Relaxed structures: Fm-3m RbCl(100) on P-3m1 AgScSe2(10-10)

6 cells of RbCl(100) on 5 of AgScSe2(10-10), with [001] along [0001]; the film is strained by +0.6% and −1.2% in the plane and +0.3% along its normal. The learned potential PET-MAD placed the film on the substrate, for up to three pairs of terminations. DFT then relaxed up to 6 Å on each side of the interface, with the rest of the substrate held and the rest of the film rigid, and the same atoms of each slab alone.

The interface (35 Ag, 36 Cl, 36 Rb, 35 Sc and 70 Se atoms), relaxed in r2SCAN+rVV10:
212
Lattice="0 6.591 0 -19.4254 0 0 0 0 56" pbc="T T F"
Se -17.483 1.601 7.024
Se -13.598 1.601 7.024
Se -9.712 1.601 7.024
Se -5.827 1.601 7.024
Se -1.942 1.601 7.024
Sc -15.542 2.927 8.207
Sc -11.656 2.927 8.207
Sc -7.771 2.927 8.207
Sc -3.886 2.927 8.207
Sc -0.001 2.927 8.207
Ag -15.544 6.527 8.264
Ag -11.659 6.527 8.264
Ag -7.774 6.527 8.264
Ag -3.889 6.527 8.264
Ag -0.004 6.527 8.264
Se -17.485 4.685 9.119
Se -13.6 4.685 9.119
Se -9.715 4.685 9.119
Se -5.83 4.685 9.119
Se -1.944 4.685 9.119
Se -15.54 1.694 10.503
Se -11.655 1.694 10.503
Se -7.77 1.694 10.503
Se -3.885 1.694 10.503
Se 0 1.694 10.503
Ag -17.485 6.482 11.442
Ag -13.6 6.482 11.442
Ag -9.715 6.482 11.442
Ag -5.83 6.482 11.442
Ag -1.945 6.482 11.442
Sc -17.483 3.292 11.503
Sc -13.598 3.292 11.503
Sc -9.713 3.292 11.503
Sc -5.828 3.292 11.503
Sc -1.943 3.292 11.503
Se -15.54 4.833 12.616
Se -11.655 4.833 12.616
Se -7.77 4.833 12.616
Se -3.885 4.833 12.616
Se 0 4.833 12.616
Se -17.483 1.758 13.737
Se -13.598 1.758 13.737
Se -9.713 1.758 13.737
Se -5.828 1.758 13.737
Se -1.942 1.758 13.737
Ag -15.54 0 14.859
Ag -11.655 0 14.859
Ag -7.77 0 14.859
Ag -3.885 0 14.859
Ag 0 0 14.859
Sc -15.54 3.295 14.859
Sc -11.655 3.295 14.859
Sc -7.77 3.295 14.859
Sc -3.885 3.295 14.859
Sc 0 3.295 14.859
Se -17.483 4.833 15.98
Se -13.598 4.833 15.98
Se -9.713 4.833 15.98
Se -5.828 4.833 15.98
Se -1.942 4.833 15.98
Se -15.54 1.758 17.102
Se -11.655 1.758 17.102
Se -7.77 1.758 17.102
Se -3.885 1.758 17.102
Se 0 1.758 17.102
Ag -17.483 0 18.223
Ag -13.598 0 18.223
Ag -9.713 0 18.223
Ag -5.828 0 18.223
Ag -1.942 0 18.223
Sc -17.483 3.295 18.223
Sc -13.598 3.295 18.223
Sc -9.713 3.295 18.223
Sc -5.828 3.295 18.223
Sc -1.942 3.295 18.223
Se -15.54 4.833 19.345
Se -11.655 4.833 19.345
Se -7.77 4.833 19.345
Se -3.885 4.833 19.345
Se 0 4.833 19.345
Se -17.483 1.758 20.466
Se -13.598 1.758 20.466
Se -9.713 1.758 20.466
Se -5.828 1.758 20.466
Se -1.942 1.758 20.466
Ag -15.54 0 21.588
Ag -11.655 0 21.588
Ag -7.77 0 21.588
Ag -3.885 0 21.588
Ag 0 0 21.588
Sc -15.54 3.295 21.588
Sc -11.655 3.295 21.588
Sc -7.77 3.295 21.588
Sc -3.885 3.295 21.588
Sc 0 3.295 21.588
Se -17.483 4.833 22.709
Se -13.598 4.833 22.709
Se -9.713 4.833 22.709
Se -5.828 4.833 22.709
Se -1.942 4.833 22.709
Se -15.54 1.758 23.831
Se -11.655 1.758 23.831
Se -7.77 1.758 23.831
Se -3.885 1.758 23.831
Se 0 1.758 23.831
Sc -17.471 3.305 24.911
Sc -13.574 3.314 24.948
Sc -9.737 3.313 24.947
Sc -5.84 3.303 24.911
Sc -1.942 3.303 24.922
Ag -17.482 0.119 25.034
Ag -5.829 0.116 25.03
Ag -1.947 0.109 25.045
Ag -13.505 0.088 25.097
Ag -9.806 0.088 25.099
Se -15.539 4.93 25.901
Se -7.771 4.928 25.902
Se -3.884 4.891 25.937
Se -0.004 4.898 25.931
Se -11.655 4.829 26.056
Se -17.484 1.904 27.312
Se -13.625 1.895 27.303
Se -9.687 1.891 27.302
Se -5.827 1.893 27.313
Se -1.941 1.869 27.321
Sc -15.541 3.668 28.147
Sc -7.77 3.66 28.143
Ag -15.503 0.123 28.243
Ag -3.869 0.072 28.208
Ag -0.017 0.082 28.216
Sc -19.413 3.637 28.205
Sc -3.9 3.627 28.214
Ag -11.655 0.055 28.304
Ag -7.808 0.119 28.253
Sc -11.656 3.49 28.51
Se -17.478 5.024 29.337
Se -5.84 5.008 29.346
Se -1.946 4.924 29.392
Se -13.66 4.995 29.41
Se -9.645 4.987 29.414
Cl -11.656 2.168 30.607
Rb -11.576 6.055 32.274
Rb -14.919 3.204 32.41
Rb -8.18 3.239 32.388
Rb -5.049 6.357 32.527
Cl -18.061 3.017 32.595
Cl -5.04 3.021 32.575
Rb -1.839 3.263 32.635
Rb -18.06 6.354 32.557
Cl -1.841 0.004 32.732
Cl -14.758 6.535 32.69
Cl -8.379 6.566 32.656
Cl -14.735 3.145 35.736
Cl -8.389 3.155 35.72
Cl -11.564 6.316 35.677
Rb -18.036 3.09 35.829
Rb -5.09 3.091 35.82
Rb -8.308 6.443 35.834
Cl -5.104 6.383 35.84
Rb -11.562 3.025 35.936
Cl -1.851 3.169 35.887
Cl -18.027 6.381 35.855
Rb -14.82 6.435 35.853
Rb -1.853 6.46 35.888
Cl -18.041 3.11 39.111
Rb -14.804 3.11 39.111
Cl -11.566 3.11 39.111
Rb -8.329 3.11 39.111
Cl -5.091 3.11 39.111
Rb -1.853 3.11 39.111
Rb -18.041 6.405 39.111
Cl -14.804 6.405 39.111
Rb -11.566 6.405 39.111
Cl -8.329 6.405 39.111
Rb -5.091 6.405 39.111
Cl -1.853 6.405 39.111
Rb -18.041 3.11 42.399
Cl -14.804 3.11 42.399
Rb -11.566 3.11 42.399
Cl -8.329 3.11 42.399
Rb -5.091 3.11 42.399
Cl -1.853 3.11 42.399
Cl -18.041 6.405 42.399
Rb -14.804 6.405 42.399
Cl -11.566 6.405 42.399
Rb -8.329 6.405 42.399
Cl -5.091 6.405 42.399
Rb -1.853 6.405 42.399
Cl -18.035 3.116 45.698
Rb -14.794 3.118 45.686
Cl -11.56 3.116 45.698
Rb -8.319 3.118 45.686
Cl -5.085 3.116 45.698
Rb -1.844 3.118 45.686
Rb -18.032 6.413 45.686
Cl -14.797 6.412 45.698
Rb -11.557 6.413 45.686
Cl -8.322 6.412 45.698
Rb -5.082 6.413 45.686
Cl -1.847 6.412 45.698
Rb -18.04 3.114 48.947
Rb -11.565 3.114 48.947
Rb -5.09 3.114 48.947
Rb -14.803 6.41 48.947
Rb -8.328 6.41 48.947
Rb -1.853 6.41 48.947
Cl -14.803 3.115 48.95
Cl -8.328 3.115 48.95
Cl -1.853 3.115 48.95
Cl -18.041 6.411 48.95
Cl -11.566 6.411 48.95
Cl -5.091 6.411 48.95

The strained slab of Fm-3m RbCl(100) alone (36 Cl and 36 Rb atoms), relaxed in r2SCAN+rVV10:
72
Lattice="0 6.591 0 -19.4254 0 0 0 0 30.24" pbc="T T F"
Cl -18.041 3.126 6.931
Rb -14.803 3.125 6.933
Cl -11.572 3.128 6.919
Rb -8.326 3.133 6.94
Cl -5.088 3.136 6.93
Rb -1.851 3.132 6.937
Rb -18.04 6.421 6.939
Cl -14.807 6.421 6.935
Rb -11.569 6.421 6.941
Cl -8.329 6.429 6.94
Rb -5.095 6.431 6.932
Cl -1.855 6.429 6.929
Rb -18.04 3.116 10.191
Cl -14.802 3.117 10.183
Rb -11.563 3.114 10.181
Cl -8.33 3.122 10.189
Rb -5.089 3.123 10.192
Cl -1.854 3.124 10.187
Cl -18.04 6.413 10.188
Rb -14.801 6.412 10.191
Cl -11.566 6.413 10.186
Rb -8.325 6.416 10.197
Cl -5.089 6.42 10.184
Rb -1.848 6.419 10.191
Cl -18.044 3.113 13.482
Rb -14.807 3.113 13.482
Cl -11.569 3.113 13.482
Rb -8.332 3.113 13.482
Cl -5.094 3.113 13.482
Rb -1.856 3.113 13.482
Rb -18.044 6.408 13.482
Cl -14.807 6.408 13.482
Rb -11.569 6.408 13.482
Cl -8.332 6.408 13.482
Rb -5.094 6.408 13.482
Cl -1.856 6.408 13.482
Rb -18.044 3.113 16.77
Cl -14.807 3.113 16.77
Rb -11.569 3.113 16.77
Cl -8.332 3.113 16.77
Rb -5.094 3.113 16.77
Cl -1.856 3.113 16.77
Cl -18.044 6.408 16.77
Rb -14.807 6.408 16.77
Cl -11.569 6.408 16.77
Rb -8.332 6.408 16.77
Cl -5.094 6.408 16.77
Rb -1.856 6.408 16.77
Cl -18.038 3.12 20.069
Rb -14.797 3.121 20.058
Cl -11.562 3.12 20.069
Rb -8.322 3.121 20.058
Cl -5.087 3.12 20.069
Rb -1.847 3.121 20.058
Rb -18.035 6.416 20.058
Cl -14.8 6.415 20.069
Rb -11.56 6.416 20.058
Cl -8.325 6.415 20.069
Rb -5.085 6.416 20.058
Cl -1.85 6.415 20.069
Rb -18.043 3.118 23.318
Cl -14.806 3.119 23.322
Rb -11.568 3.118 23.318
Cl -8.331 3.119 23.322
Rb -5.093 3.118 23.318
Cl -1.856 3.119 23.322
Cl -18.044 6.414 23.322
Rb -14.806 6.413 23.318
Cl -11.569 6.414 23.322
Rb -8.331 6.413 23.318
Cl -5.094 6.414 23.322
Rb -1.855 6.413 23.318
